Relaxed structures from a DFT study of gaseous WH3; name: tungsten trihydride

They can include metastable forms and fragments. An ion may have rearranged or come apart. Learned potentials proposed many of the starting structures.

The neutral form of WH3 (3 H and 1 W atoms, quartet), relaxed in ωB97X-D3(BJ):
4
pbc="F F F"
W 0.126 -0.319 0.115
H -1.061 -0.669 -1.072
H -0.533 0.46 1.493
H 1.468 0.528 -0.535

The cation of WH3 (3 H and 1 W atoms, charge +1, quintet), relaxed in ωB97X-D3(BJ):
4
pbc="F F F"
W 0.826 -0.403 0.603
H -0.782 0.241 -0.18
H -1.042 0.037 0.555
H 0.998 0.125 -0.979

The anion of WH3 (3 H and 1 W atoms, charge -1, quintet), relaxed in ωB97X-D3(BJ):
4
pbc="F F F"
W -0.099 -0.077 -0.107
H -1.214 -0.965 -1.325
H -0.251 0.467 1.589
H 1.565 0.575 -0.157
